Relaxed crystal structures

CuGaO2 (P63/mmc), relaxed in r2SCAN+rVV10:
{"group": "P6_3/mmc", "cell": {"a": 2.954, "c": 11.419}, "sites": [["Cu", "2c", "1/3", "2/3", 0.25], ["Ga", "2a", 0, 0, 0], ["O", "4f", "1/3", "2/3", 0.0883]]}

TlAsO2 (C2/c), relaxed in r2SCAN+rVV10:
{"group": "C2/c", "cell": {"a": 6.755, "b": 10.335, "c": 5.129, "beta": 123.8}, "sites": [["Tl", "4e", 0, 0.1515, 0.25], ["As", "4e", 0, 0.5718, 0.25], ["O", "8f", 0.2005, 0.4687, 0.2204]]}

TlAsO2 (Cc), relaxed in r2SCAN+rVV10:
{"group": "Cc", "cell": {"a": 7.058, "b": 8.875, "c": 5.075, "beta": 110.73}, "sites": [["Tl", "4a", 0.371, 0.1289, 0.3], ["As", "4a", 0.8701, 0.1003, 0.2982], ["O", "4a", -0.0087, -0.057, 0.1735], ["O", "4a", 0.0258, 0.2431, 0.2752]]}

TlSbO2 (Cc), relaxed in r2SCAN:
{"group": "Cc", "cell": {"a": 7.367, "b": 9.127, "c": 5.636, "beta": 117.73}, "sites": [["Tl", "4a", 0.371, 0.1268, 0.3], ["Sb", "4a", 0.8652, 0.1037, 0.2636], ["O", "4a", 1.0032, 0.9423, 0.1589], ["O", "4a", 0.0512, 0.2489, 0.2591]]}
